Relaxed structures: Fm-3m NaI(100) on P-3m1 TiS2(0001)

6 cells of NaI(100) on 12 of TiS2(0001), with [01-3] along [11-20]; the film is strained by +3.0% and −3.8% in the plane and +0.5% along its normal. The learned potential PET-MAD placed the film on the substrate, for up to three pairs of terminations. DFT then relaxed up to 6 Å on each side of the interface, with the rest of the substrate held and the rest of the film rigid, and the same atoms of each slab alone.

The interface (36 I, 36 Na, 96 S and 48 Ti atoms), relaxed in r2SCAN+rVV10:
216
Lattice="-10.2365 0 0 3.4122 -11.8201 0 0 0 53.76" pbc="T T F"
S -5.12 -10.841 7.246
S -1.708 -10.841 7.246
S 1.704 -10.841 7.246
S -6.826 -7.886 7.246
S -3.414 -7.886 7.246
S -0.002 -7.886 7.246
S -8.532 -4.931 7.246
S -5.12 -4.931 7.246
S -1.708 -4.931 7.246
S -6.826 -1.976 7.246
S -3.414 -1.976 7.246
S -0.002 -1.976 7.246
Ti -5.123 -8.878 8.657
Ti -1.711 -8.878 8.657
Ti 1.701 -8.878 8.657
Ti -6.829 -5.923 8.657
Ti -3.417 -5.923 8.657
Ti -0.005 -5.923 8.657
Ti -8.535 -2.968 8.657
Ti -5.123 -2.968 8.657
Ti -1.711 -2.968 8.657
Ti -6.829 -0.013 8.657
Ti -3.417 -0.013 8.657
Ti -0.005 -0.013 8.657
S -6.826 -9.855 10.061
S -3.414 -9.855 10.061
S -0.002 -9.855 10.061
S -5.12 -6.9 10.061
S -1.708 -6.9 10.061
S 1.704 -6.9 10.061
S -6.826 -3.945 10.061
S -3.414 -3.945 10.061
S -0.002 -3.945 10.061
S -8.532 -0.99 10.061
S -5.12 -0.99 10.061
S -1.708 -0.99 10.061
S -5.118 -10.835 12.971
S -1.706 -10.835 12.971
S 1.706 -10.835 12.971
S -6.824 -7.88 12.971
S -3.412 -7.88 12.971
S 0 -7.88 12.971
S -8.53 -4.925 12.971
S -5.118 -4.925 12.971
S -1.706 -4.925 12.971
S -6.824 -1.97 12.971
S -3.412 -1.97 12.971
S 0 -1.97 12.971
Ti -5.118 -8.865 14.378
Ti -1.706 -8.865 14.378
Ti 1.706 -8.865 14.378
Ti -6.824 -5.91 14.378
Ti -3.412 -5.91 14.378
Ti 0 -5.91 14.378
Ti -8.53 -2.955 14.378
Ti -5.118 -2.955 14.378
Ti -1.706 -2.955 14.378
Ti -6.824 0 14.378
Ti -3.412 0 14.378
Ti 0 0 14.378
S -6.824 -9.85 15.785
S -3.412 -9.85 15.785
S 0 -9.85 15.785
S -5.118 -6.895 15.785
S -1.706 -6.895 15.785
S 1.706 -6.895 15.785
S -6.824 -3.94 15.785
S -3.412 -3.94 15.785
S 0 -3.94 15.785
S -8.53 -0.985 15.785
S -5.118 -0.985 15.785
S -1.706 -0.985 15.785
S -5.118 -10.835 18.695
S -1.706 -10.835 18.695
S 1.706 -10.835 18.695
S -6.824 -7.88 18.695
S -3.412 -7.88 18.695
S 0 -7.88 18.695
S -8.53 -4.925 18.695
S -5.118 -4.925 18.695
S -1.706 -4.925 18.695
S -6.824 -1.97 18.695
S -3.412 -1.97 18.695
S 0 -1.97 18.695
Ti -5.118 -8.865 20.102
Ti -1.706 -8.865 20.102
Ti 1.706 -8.865 20.102
Ti -6.824 -5.91 20.102
Ti -3.412 -5.91 20.102
Ti 0 -5.91 20.102
Ti -8.53 -2.955 20.102
Ti -5.118 -2.955 20.102
Ti -1.706 -2.955 20.102
Ti -6.824 0 20.102
Ti -3.412 0 20.102
Ti 0 0 20.102
S -6.824 -9.85 21.509
S -3.412 -9.85 21.509
S 0 -9.85 21.509
S -5.118 -6.895 21.509
S -1.706 -6.895 21.509
S 1.706 -6.895 21.509
S -6.824 -3.94 21.509
S -3.412 -3.94 21.509
S 0 -3.94 21.509
S -8.53 -0.985 21.509
S -5.118 -0.985 21.509
S -1.706 -0.985 21.509
S -5.125 -10.835 24.402
S -1.691 -10.841 24.398
S 1.701 -10.83 24.428
S -6.828 -7.871 24.423
S -3.426 -7.87 24.397
S 0.017 -7.888 24.392
S -8.521 -4.925 24.394
S -5.119 -4.918 24.425
S -1.719 -4.909 24.4
S -6.819 -1.969 24.401
S -3.417 -1.967 24.429
S -0.005 -1.962 24.407
Ti -6.821 -11.815 25.823
Ti -3.415 -11.814 25.795
Ti -0.003 -11.818 25.825
Ti -5.113 -8.866 25.812
Ti -1.714 -8.856 25.784
Ti 1.709 -8.858 25.82
Ti -6.832 -5.9 25.822
Ti -3.409 -5.908 25.817
Ti -0.012 -5.905 25.78
Ti -8.532 -2.952 25.796
Ti -5.124 -2.949 25.828
Ti -1.696 -2.948 25.821
S -6.817 -9.848 27.224
S -3.403 -9.843 27.186
S -0.01 -9.839 27.24
S -5.115 -6.896 27.241
S -1.7 -6.895 27.169
S 1.694 -6.88 27.227
S -6.84 -3.93 27.216
S -3.41 -3.939 27.248
S 0.002 -3.947 27.198
S -8.521 -0.983 27.218
S -5.132 -0.976 27.228
S -1.699 -0.983 27.231
Na 3.105 -11.611 30.528
I -4.016 -10.647 30.545
Na -0.837 -9.649 30.512
I 2.273 -8.653 30.549
Na -4.852 -7.677 30.531
Na 1.438 -5.699 30.54
I -5.671 -4.721 30.538
Na -2.571 -3.732 30.513
I 0.573 -2.735 30.529
Na -6.533 -1.766 30.538
I -3.417 -0.783 30.544
I -1.706 -6.686 30.577
I 3.119 -11.613 33.728
Na -3.993 -10.631 33.73
I -0.863 -9.646 33.718
Na 2.267 -8.658 33.725
I -4.838 -7.674 33.729
I 1.421 -5.698 33.728
Na -5.683 -4.717 33.726
I -2.56 -3.733 33.724
Na 0.561 -2.745 33.721
I -6.546 -1.765 33.728
Na -3.417 -0.78 33.727
Na -1.71 -6.689 33.752
Na 3.121 -11.613 36.933
I -3.988 -10.628 36.933
Na -0.86 -9.643 36.933
I 2.268 -8.658 36.933
Na -4.841 -7.673 36.933
I -1.713 -6.688 36.933
Na 1.415 -5.703 36.933
I -5.694 -4.718 36.933
Na -2.566 -3.733 36.933
I 0.562 -2.748 36.933
Na -6.547 -1.763 36.933
I -3.419 -0.778 36.933
I 3.121 -11.613 40.14
Na -3.988 -10.628 40.14
I -0.86 -9.643 40.14
Na 2.268 -8.658 40.14
I -4.841 -7.673 40.14
Na -1.713 -6.688 40.14
I 1.415 -5.703 40.14
Na -5.694 -4.718 40.14
I -2.566 -3.733 40.14
Na 0.562 -2.748 40.14
I -6.547 -1.763 40.14
Na -3.419 -0.778 40.14
I -3.986 -10.625 43.301
I 2.27 -8.655 43.301
I -1.711 -6.685 43.301
I -5.692 -4.715 43.301
I 0.564 -2.745 43.301
I -3.417 -0.775 43.301
Na 3.137 -11.605 43.373
Na -0.844 -9.635 43.373
Na -4.825 -7.665 43.373
Na 1.431 -5.695 43.373
Na -2.55 -3.725 43.373
Na -6.531 -1.755 43.373
Na -3.982 -10.623 46.407
Na 2.274 -8.653 46.407
Na -1.707 -6.683 46.407
Na -5.688 -4.713 46.407
Na 0.568 -2.743 46.407
Na -3.413 -0.772 46.407
I 3.125 -11.609 46.595
I -0.856 -9.639 46.595
I -4.837 -7.669 46.595
I 1.419 -5.699 46.595
I -2.562 -3.729 46.595
I -6.543 -1.759 46.595

The strained slab of Fm-3m NaI(100) alone (36 I and 36 Na atoms), relaxed in r2SCAN+rVV10:
72
Lattice="-10.2365 0 0 3.4122 -11.8201 0 0 0 30.24" pbc="T T F"
I -3.99 -10.618 7.066
I 2.265 -8.655 7.07
I -1.712 -6.683 7.073
I -5.695 -4.71 7.063
I 0.562 -2.745 7.066
I -3.42 -0.773 7.068
Na 3.12 -11.613 7.245
Na 1.412 -5.699 7.249
Na -2.564 -3.727 7.247
Na -0.848 -9.636 7.251
Na -4.846 -7.662 7.253
Na -6.548 -1.751 7.251
Na -3.987 -10.622 10.276
Na 2.269 -8.651 10.279
Na -1.706 -6.68 10.278
Na -5.692 -4.713 10.278
Na 0.558 -2.741 10.282
Na -3.415 -0.771 10.284
I 3.118 -11.607 10.353
I -0.863 -9.637 10.355
I -4.845 -7.668 10.355
I 1.415 -5.696 10.354
I -2.568 -3.727 10.353
I -6.548 -1.758 10.354
Na 3.117 -11.61 13.515
I -3.992 -10.625 13.515
Na -0.864 -9.64 13.515
I 2.264 -8.655 13.515
Na -4.845 -7.67 13.515
I -1.717 -6.685 13.515
Na 1.411 -5.7 13.515
I -5.698 -4.715 13.515
Na -2.57 -3.73 13.515
I 0.558 -2.744 13.515
Na -6.551 -1.76 13.515
I -3.423 -0.775 13.515
I 3.117 -11.61 16.722
Na -3.992 -10.625 16.722
I -0.864 -9.64 16.722
Na 2.264 -8.655 16.722
I -4.845 -7.67 16.722
Na -1.717 -6.685 16.722
I 1.411 -5.7 16.722
Na -5.698 -4.715 16.722
I -2.57 -3.73 16.722
Na 0.558 -2.744 16.722
I -6.551 -1.76 16.722
Na -3.423 -0.775 16.722
I -3.99 -10.622 19.883
I 2.266 -8.652 19.883
I -1.715 -6.682 19.883
I -5.696 -4.712 19.883
I 0.56 -2.742 19.883
I -3.421 -0.772 19.883
Na 3.133 -11.602 19.954
Na -0.848 -9.632 19.954
Na -4.829 -7.662 19.954
Na 1.427 -5.692 19.954
Na -2.554 -3.722 19.954
Na -6.535 -1.752 19.954
Na -3.986 -10.619 22.989
Na 2.27 -8.649 22.989
Na -1.711 -6.679 22.989
Na -5.692 -4.709 22.989
Na 0.564 -2.739 22.989
Na -3.417 -0.769 22.989
I 3.121 -11.606 23.177
I -0.86 -9.636 23.177
I -4.841 -7.665 23.177
I 1.415 -5.696 23.177
I -2.566 -3.725 23.177
I -6.547 -1.756 23.177
